Relaxed structures: R-3 ZnPtF6(01-12) on R-3m Sr3P2O8(01-12)

3 cells of ZnPtF6(01-12) on 2 of Sr3P2O8(01-12), with [01-1-1] along [2-1-10]; the film is strained by −0.4% and −0.7% in the plane and +0.4% along its normal. The learned potential PET-MAD placed the film on the substrate, for up to three pairs of terminations. DFT then relaxed up to 6 Å on each side of the interface, with the rest of the substrate held and the rest of the film rigid, and the same atoms of each slab alone.

The interface (90 F, 80 O, 20 P, 15 Pt, 30 Sr and 15 Zn atoms), relaxed in r2SCAN+rVV10:
250
Lattice="5.3633 0 0 0 14.5455 0 0 0 53.76" pbc="T T F"
O 2.682 3.683 7.155
O 2.682 10.956 7.155
Sr 5.362 3.048 7.642
Sr 5.362 10.321 7.642
O 2.69 6.2 7.763
O 2.69 13.473 7.763
P 2.684 4.766 8.246
P 2.684 12.039 8.246
O 1.377 1.553 9.089
O 3.987 1.552 9.09
O 1.377 8.826 9.089
O 3.987 8.825 9.09
O 1.408 4.545 9.159
O 3.957 4.541 9.162
O 1.408 11.817 9.159
O 3.957 11.813 9.162
Sr 0.002 6.704 9.264
Sr 0.002 13.977 9.264
P 2.681 1.377 9.897
P 2.681 8.65 9.897
O 2.682 7.269 10.579
O 2.682 14.542 10.579
Sr 0.001 2.969 10.937
Sr 0.001 10.242 10.937
O 2.68 2.47 11.014
O 2.68 9.742 11.014
Sr 2.683 5.032 11.548
O 5.363 5.543 11.477
Sr 2.683 12.305 11.548
O 5.363 12.815 11.477
O 0 0.746 11.904
O 0 8.019 11.904
P 0 6.643 12.569
P 0 13.916 12.569
O 1.258 3.477 13.257
O 4.105 3.477 13.257
O 1.258 10.749 13.257
O 4.105 10.749 13.257
Sr 2.682 1.34 13.354
Sr 2.682 8.613 13.354
O 1.258 6.476 13.45
O 4.105 6.476 13.45
O 1.258 13.749 13.45
O 4.105 13.749 13.45
P 0 3.31 14.138
P 0 10.583 14.138
O 0 1.926 14.789
O 0 9.199 14.789
Sr 2.682 4.933 15.085
Sr 2.682 12.206 15.085
O 0 4.404 15.228
O 0 11.677 15.228
O 2.682 0.253 15.682
O 2.682 7.526 15.682
Sr 0 6.997 15.825
Sr 0 14.27 15.825
O 2.682 2.731 16.121
O 2.682 10.004 16.121
P 2.682 1.348 16.772
P 2.682 8.621 16.772
O 1.424 5.454 17.459
O 3.939 5.454 17.459
O 1.424 12.727 17.459
O 3.939 12.727 17.459
Sr 0 3.318 17.556
Sr 0 10.59 17.556
O 1.424 1.181 17.653
O 3.939 1.181 17.653
O 1.424 8.454 17.653
O 3.939 8.454 17.653
P 2.682 5.287 18.34
P 2.682 12.56 18.34
O 2.682 3.904 18.991
O 2.682 11.177 18.991
Sr 0 6.911 19.288
Sr 0 14.183 19.288
O 2.682 6.382 19.431
O 2.682 13.655 19.431
O 0 2.231 19.884
O 0 9.504 19.884
Sr 2.682 1.702 20.027
Sr 2.682 8.975 20.027
O 0 4.709 20.324
O 0 11.982 20.324
P 0 3.325 20.975
P 0 10.598 20.975
O 1.258 0.159 21.662
O 4.105 0.159 21.662
O 1.258 7.432 21.662
O 4.105 7.432 21.662
Sr 2.682 5.295 21.759
Sr 2.682 12.568 21.759
O 1.258 3.159 21.856
O 4.105 3.159 21.856
O 1.258 10.431 21.856
O 4.105 10.431 21.856
P 0.001 7.271 22.543
P 5.363 14.516 22.54
O 5.357 13.107 23.124
O 0.006 5.895 23.218
Sr 2.681 1.576 23.531
O 0.009 8.369 23.639
Sr 2.677 8.859 23.552
O 5.361 1.031 23.678
O 2.693 4.186 24.064
Sr 5.349 10.97 24.121
O 2.654 11.374 24.085
Sr 0.003 3.651 24.192
O 2.66 13.874 24.385
O 2.73 6.665 24.59
P 2.662 12.535 25.136
P 2.699 5.25 25.197
Sr 5.307 7.135 25.856
O 3.901 9.231 25.92
O 1.359 12.385 25.946
O 3.98 12.39 25.923
O 1.474 2.138 25.986
O 3.993 2.203 25.998
O 3.974 5.047 26.031
O 1.396 5.085 25.996
Sr 5.348 14.538 26.048
O 1.393 9.19 26.09
P 2.739 1.834 26.851
P 2.706 9.241 26.919
O 2.796 0.375 27.212
Sr 5.295 10.879 27.35
Sr 0.104 3.711 27.534
O 2.812 7.966 27.823
O 2.763 10.48 27.783
O 2.68 2.805 28.094
F 5.344 6.338 28.387
F 5.312 1.406 28.475
F 0.851 11.985 29.202
F 4.864 9.354 29.55
F 1.768 4.813 29.659
Zn 2.954 8.206 29.72
F 4.424 13.763 29.677
F 4.506 4.192 29.8
F 1.779 14.483 29.753
Zn 2.786 3.083 30.038
Pt 0.193 5.799 30.242
Pt 0.102 0.749 30.291
F 2.116 9.933 30.276
Zn 2.782 12.989 30.5
F 1.268 7.358 30.594
Pt 0.403 10.729 30.633
F 3.945 6.775 30.696
F 3.799 1.573 30.824
F 1.09 2.329 30.814
F 4.014 11.515 30.962
F 1.313 12.145 31.553
F 0.392 5.073 32.034
F 0.333 0.043 32.087
F 3.031 3.87 32.133
F 3.019 8.768 32.201
F 0.188 9.615 32.185
F 3.113 13.777 32.278
F 4.976 2.397 33.349
F 2.322 1.614 33.355
F 2.341 6.457 33.35
F 4.98 7.249 33.366
F 2.401 11.239 33.518
F 5.001 12.096 33.46
Pt 3.3 3.188 33.945
Zn 0.616 0.775 33.974
Zn 0.623 5.632 33.972
Pt 3.304 8.037 33.95
Zn 0.621 10.426 34.01
Pt 3.315 12.884 34.001
F 1.641 3.994 34.552
F 4.263 4.766 34.566
F 1.641 8.843 34.552
F 4.263 9.615 34.566
F 1.641 13.691 34.552
F 4.263 14.463 34.566
F 3.569 2.406 35.733
F 3.569 7.254 35.733
F 3.569 12.103 35.733
F 0.852 1.543 35.808
F 0.852 6.392 35.808
F 0.852 11.241 35.808
F 0.152 4.032 36.971
F 2.775 4.799 36.988
F 0.152 8.881 36.971
F 2.775 9.648 36.988
F 0.152 13.729 36.971
F 2.775 14.496 36.988
Pt 1.105 0.761 37.581
Zn 3.786 3.185 37.581
Pt 1.105 5.609 37.581
Zn 3.786 8.033 37.581
Pt 1.105 10.458 37.581
Zn 3.786 12.882 37.581
F 4.798 1.57 38.171
F 2.057 2.342 38.185
F 4.798 6.418 38.171
F 2.057 7.191 38.185
F 4.798 11.267 38.171
F 2.057 12.039 38.185
F 4.009 3.968 39.427
F 1.363 4.83 39.352
F 4.009 8.816 39.427
F 1.363 9.678 39.352
F 4.009 13.665 39.427
F 1.363 14.527 39.352
F 3.309 1.608 40.59
F 0.569 2.375 40.607
F 3.309 6.457 40.59
F 0.569 7.223 40.607
F 3.309 11.305 40.59
F 0.569 12.072 40.607
Zn 1.593 0.772 41.228
Pt 4.267 3.182 41.184
Zn 1.593 5.621 41.228
Pt 4.267 8.03 41.184
Zn 1.593 10.469 41.228
Pt 4.267 12.879 41.184
F 2.598 3.978 41.79
F 5.243 4.746 41.81
F 2.598 8.827 41.79
F 5.243 9.594 41.81
F 2.598 13.675 41.79
F 5.243 14.443 41.81
F 4.527 2.347 42.926
F 4.527 7.196 42.926
F 4.527 12.044 42.926
F 1.851 1.534 43.08
F 1.851 6.383 43.08
F 1.851 11.232 43.08
F 3.805 4.789 44.337
F 3.805 9.638 44.337
F 3.805 14.486 44.337
F 1.11 4.037 44.354
F 1.11 8.885 44.354
F 1.11 13.734 44.354
Zn 4.779 3.102 44.718
Zn 4.779 7.951 44.718
Zn 4.779 12.799 44.718
Pt 2.124 0.76 44.899
Pt 2.124 5.609 44.899
Pt 2.124 10.457 44.899
F 0.458 1.599 45.483
F 3.137 2.328 45.469
F 0.458 6.448 45.483
F 3.137 7.176 45.469
F 0.458 11.296 45.483
F 3.137 12.024 45.469
F 2.366 0.021 46.62
F 2.366 4.869 46.62
F 2.366 9.718 46.62

The strained slab of R-3 ZnPtF6(01-12) alone (90 F, 15 Pt and 15 Zn atoms), relaxed in r2SCAN+rVV10:
120
Lattice="5.3633 0 0 0 14.5455 0 0 0 32" pbc="T T F"
F 5.211 1.496 6.966
F 5.212 6.344 6.966
F 5.211 11.192 6.966
F 4.451 4.046 8.127
F 1.766 4.768 8.101
F 4.451 8.894 8.128
F 1.765 9.616 8.102
F 4.452 13.743 8.128
F 1.765 14.465 8.102
Pt 0.104 0.764 8.689
Pt 0.105 5.612 8.689
Pt 0.104 10.461 8.689
Zn 2.81 3.273 8.869
Zn 2.81 8.122 8.869
Zn 2.81 12.97 8.869
F 3.789 1.592 9.243
F 1.122 2.339 9.222
F 3.789 6.441 9.242
F 1.121 7.189 9.222
F 3.789 11.289 9.243
F 1.121 12.037 9.222
F 0.387 0.008 10.514
F 0.388 4.856 10.514
F 0.388 9.704 10.514
F 3.059 4.032 10.664
F 3.059 8.881 10.664
F 3.059 13.729 10.664
F 2.341 1.642 11.783
F 4.985 2.411 11.803
F 2.341 6.491 11.783
F 4.985 7.26 11.803
F 2.341 11.339 11.783
F 4.985 12.108 11.803
Zn 0.625 0.764 12.351
Pt 3.316 3.205 12.402
Zn 0.625 5.613 12.351
Pt 3.316 8.053 12.402
Zn 0.625 10.461 12.351
Pt 3.316 12.902 12.402
F 1.65 4.007 12.975
F 4.272 4.779 12.988
F 1.65 8.855 12.975
F 4.272 9.627 12.988
F 1.65 13.704 12.975
F 4.272 14.476 12.988
F 0.861 1.556 14.23
F 3.578 2.418 14.155
F 0.861 6.404 14.23
F 3.578 7.267 14.155
F 0.861 11.253 14.23
F 3.578 12.115 14.155
F 0.161 4.045 15.393
F 2.785 4.812 15.41
F 0.161 8.893 15.393
F 2.785 9.66 15.41
F 0.161 13.742 15.393
F 2.785 14.509 15.41
Pt 1.115 0.773 16.003
Zn 3.795 3.197 16.004
Pt 1.115 5.622 16.003
Zn 3.795 8.046 16.004
Pt 1.115 10.47 16.003
Zn 3.795 12.895 16.004
F 4.808 1.582 16.593
F 2.066 2.355 16.608
F 4.808 6.431 16.593
F 2.066 7.203 16.608
F 4.808 11.279 16.593
F 2.066 12.052 16.608
F 4.018 3.98 17.849
F 1.372 4.842 17.775
F 4.018 8.829 17.849
F 1.372 9.691 17.775
F 4.018 13.677 17.849
F 1.372 14.54 17.775
F 3.318 1.621 19.012
F 0.578 2.387 19.029
F 3.318 6.469 19.012
F 0.578 7.236 19.029
F 3.318 11.318 19.012
F 0.578 12.085 19.029
Pt 4.276 3.194 19.606
Pt 4.276 8.043 19.606
Pt 4.276 12.891 19.606
Zn 1.603 0.785 19.65
Zn 1.603 5.633 19.65
Zn 1.603 10.482 19.65
F 2.607 3.991 20.213
F 5.252 4.758 20.232
F 2.607 8.839 20.213
F 5.252 9.607 20.232
F 2.607 13.688 20.213
F 5.252 14.455 20.232
F 4.536 2.36 21.348
F 4.536 7.208 21.348
F 4.536 12.057 21.348
F 1.861 1.547 21.502
F 1.861 6.396 21.502
F 1.861 11.244 21.502
F 1.119 4.049 22.776
F 3.815 4.802 22.759
F 1.119 8.898 22.776
F 3.815 9.65 22.759
F 1.119 13.746 22.776
F 3.815 14.499 22.759
Zn 4.789 3.115 23.14
Zn 4.789 7.963 23.14
Zn 4.789 12.812 23.14
Pt 2.133 0.773 23.321
Pt 2.133 5.621 23.321
Pt 2.133 10.47 23.321
F 0.468 1.611 23.905
F 3.147 2.34 23.892
F 0.468 6.46 23.905
F 3.147 7.188 23.892
F 0.468 11.309 23.905
F 3.147 12.037 23.892
F 2.375 0.033 25.043
F 2.375 4.882 25.043
F 2.375 9.73 25.043
